Relaxed structures from a DFT study of Pd on Mo's site at the 1/2⟨111⟩ screw dislocation in Mo (Im-3m)

They can include metastable forms and reference structures, such as a clean host or a free molecule. Learned potentials proposed many of the starting structures, and made any amorphous part.

The defect in the perfect supercell (Mo215Pd), relaxed in PBEsol with the first 36 atoms held:
216
Lattice="20.444 0 -0.9035 11.4997 19.9182 0 0 0 8.1315" pbc="T T T"
Mo 7.667 8.853 0
Mo 11.5 11.066 0
Mo 23 13.279 0
Mo 19.166 15.492 0
Mo 10.222 8.853 0.904
Mo 6.389 11.066 0.904
Mo 17.889 13.279 0.904
Mo 21.722 15.492 0.904
Mo 8.944 6.639 1.807
Mo 8.944 11.066 1.807
Mo 20.444 13.279 1.807
Mo 20.444 17.705 1.807
Mo 7.667 8.853 2.711
Mo 11.5 11.066 2.711
Mo 23 13.279 2.711
Mo 19.166 15.492 2.711
Mo 10.222 8.853 3.614
Mo 6.389 11.066 3.614
Mo 17.889 13.279 3.614
Mo 21.722 15.492 3.614
Mo 8.944 6.639 4.518
Mo 8.944 11.066 4.518
Mo 20.444 13.279 4.518
Mo 20.444 17.705 4.518
Mo 7.667 8.853 5.421
Mo 11.5 11.066 5.421
Mo 23 13.279 5.421
Mo 19.166 15.492 5.421
Mo 10.222 8.853 6.325
Mo 6.389 11.066 6.325
Mo 17.889 13.279 6.325
Mo 21.722 15.492 6.325
Mo 8.944 6.639 7.228
Mo 8.944 11.066 7.228
Mo 20.444 13.279 7.228
Mo 20.444 17.705 7.228
Mo 7.665 0 0.001
Mo 15.334 0.001 0.001
Mo 3.833 2.213 -0.003
Mo 11.501 2.213 -0.001
Pd 19.163 2.207 -0.002
Mo 7.666 4.426 0.001
Mo 15.334 4.426 0
Mo 3.831 6.638 0.001
Mo 11.499 6.639 0.001
Mo 19.168 6.637 0
Mo 15.333 8.853 0.001
Mo 23.001 8.855 -0.002
Mo 19.167 11.065 0
Mo 7.667 13.28 0
Mo 15.333 13.277 0
Mo 11.498 15.495 0.001
Mo 26.832 15.49 0.002
Mo 15.331 17.708 0
Mo 23 17.706 0
Mo 30.665 17.708 0.001
Mo 2.555 0 0.903
Mo 10.223 0 0.903
Mo 6.388 2.213 0.905
Mo 14.055 2.213 0.907
Mo 2.555 4.426 0.903
Mo 10.224 4.426 0.903
Mo 17.865 4.47 0.919
Mo 6.389 6.639 0.904
Mo 14.058 6.637 0.903
Mo 21.721 6.64 0.905
Mo 17.89 8.85 0.903
Mo 14.055 11.068 0.904
Mo 21.722 11.065 0.903
Mo 10.222 13.28 0.904
Mo 25.555 13.279 0.903
Mo 14.056 15.492 0.903
Mo 17.89 17.705 0.903
Mo 25.557 17.707 0.903
Mo 29.363 19.877 0.919
Mo 5.108 0.001 1.807
Mo 12.779 0.001 1.808
Mo 20.422 0.039 1.782
Mo 1.324 2.214 1.822
Mo 8.947 2.213 1.807
Mo 16.65 2.213 1.784
Mo 5.108 4.426 1.806
Mo 12.778 4.426 1.808
Mo 20.424 4.39 1.783
Mo 16.605 6.65 1.812
Mo 5.111 8.852 1.807
Mo 12.777 8.855 1.808
Mo 20.445 8.851 1.806
Mo 16.611 11.065 1.808
Mo 24.278 11.067 1.808
Mo 12.777 13.279 1.808
Mo 8.945 15.495 1.807
Mo 16.61 15.493 1.806
Mo 24.277 15.491 1.808
Mo 12.777 17.704 1.809
Mo 28.103 17.694 1.813
Mo 7.668 0 2.711
Mo 15.332 0.002 2.712
Mo 3.844 2.214 2.715
Mo 11.5 2.213 2.71
Mo 19.161 2.211 2.749
Mo 7.668 4.425 2.711
Mo 15.333 4.423 2.713
Mo 22.998 4.43 2.711
Mo 3.832 6.639 2.709
Mo 11.502 6.639 2.711
Mo 19.169 6.64 2.712
Mo 15.333 8.851 2.714
Mo 23 8.853 2.71
Mo 19.166 11.064 2.71
Mo 7.666 13.279 2.712
Mo 15.333 13.28 2.711
Mo 11.5 15.495 2.711
Mo 26.834 15.493 2.714
Mo 15.332 17.706 2.71
Mo 23.001 17.705 2.711
Mo 10.222 0 3.614
Mo 17.889 0 3.618
Mo 6.389 2.213 3.615
Mo 14.07 2.213 3.609
Mo 10.222 4.427 3.614
Mo 17.889 4.427 3.614
Mo 6.388 6.639 3.614
Mo 14.056 6.641 3.615
Mo 21.715 6.626 3.607
Mo 17.888 8.852 3.614
Mo 14.057 11.065 3.615
Mo 21.721 11.066 3.613
Mo 10.221 13.281 3.614
Mo 25.556 13.28 3.614
Mo 14.054 15.492 3.613
Mo 10.223 17.705 3.615
Mo 17.888 17.706 3.614
Mo 25.555 17.705 3.615
Mo 14.054 19.916 3.614
Mo 5.11 0.002 4.517
Mo 12.777 0.001 4.518
Mo 1.279 2.214 4.518
Mo 8.944 2.213 4.518
Mo 16.61 2.213 4.517
Mo 5.111 4.426 4.517
Mo 12.778 4.425 4.518
Mo 20.445 4.427 4.515
Mo 16.62 6.625 4.525
Mo 5.112 8.852 4.516
Mo 12.776 8.852 4.519
Mo 20.445 8.853 4.518
Mo 16.612 11.066 4.519
Mo 24.277 11.064 4.518
Mo 12.777 13.278 4.517
Mo 8.944 15.492 4.518
Mo 16.612 15.493 4.516
Mo 24.277 15.493 4.519
Mo 12.768 17.72 4.51
Mo 28.118 17.719 4.526
Mo -0.001 0 5.42
Mo 7.667 -0.001 5.422
Mo 3.819 2.214 5.426
Mo 11.5 2.213 5.42
Mo 19.172 2.217 5.381
Mo 7.666 4.426 5.421
Mo 15.335 4.429 5.421
Mo 3.833 6.64 5.42
Mo 11.5 6.638 5.421
Mo 19.165 6.639 5.42
Mo 15.334 8.853 5.422
Mo 22.999 8.852 5.418
Mo 19.168 11.064 5.421
Mo 7.667 13.279 5.423
Mo 15.332 13.28 5.42
Mo 11.5 15.492 5.421
Mo 26.833 15.492 5.422
Mo 15.332 17.704 5.421
Mo 23 17.706 5.421
Mo 26.835 19.915 5.421
Mo 2.556 0.003 6.322
Mo 10.221 0.001 6.324
Mo 6.389 2.213 6.325
Mo 14.045 2.213 6.32
Mo 21.683 2.213 6.347
Mo 2.557 4.424 6.324
Mo 10.221 4.426 6.324
Mo 17.911 4.388 6.349
Mo 6.387 6.64 6.325
Mo 14.056 6.639 6.325
Mo 21.729 6.651 6.319
Mo 17.889 8.85 6.324
Mo 14.056 11.064 6.325
Mo 21.723 11.066 6.324
Mo 10.222 13.28 6.325
Mo 25.555 13.278 6.324
Mo 14.056 15.493 6.322
Mo 10.22 17.705 6.324
Mo 17.887 17.705 6.325
Mo 25.557 17.706 6.326
Mo 17.91 0.037 6.35
Mo 5.11 0.001 7.227
Mo 12.781 0 7.229
Mo 8.942 2.213 7.228
Mo 16.563 2.214 7.213
Mo 5.11 4.426 7.227
Mo 12.781 4.426 7.229
Mo 20.468 4.466 7.215
Mo 16.612 6.641 7.226
Mo 20.444 8.85 7.228
Mo 5.112 8.853 7.227
Mo 12.778 8.852 7.229
Mo 16.611 11.066 7.228
Mo 24.277 11.066 7.229
Mo 12.778 13.28 7.228
Mo 8.944 15.494 7.229
Mo 16.612 15.49 7.228
Mo 24.277 15.493 7.229
Mo 12.784 17.695 7.223
Mo 28.112 17.705 7.227
Mo 11.526 19.874 8.115
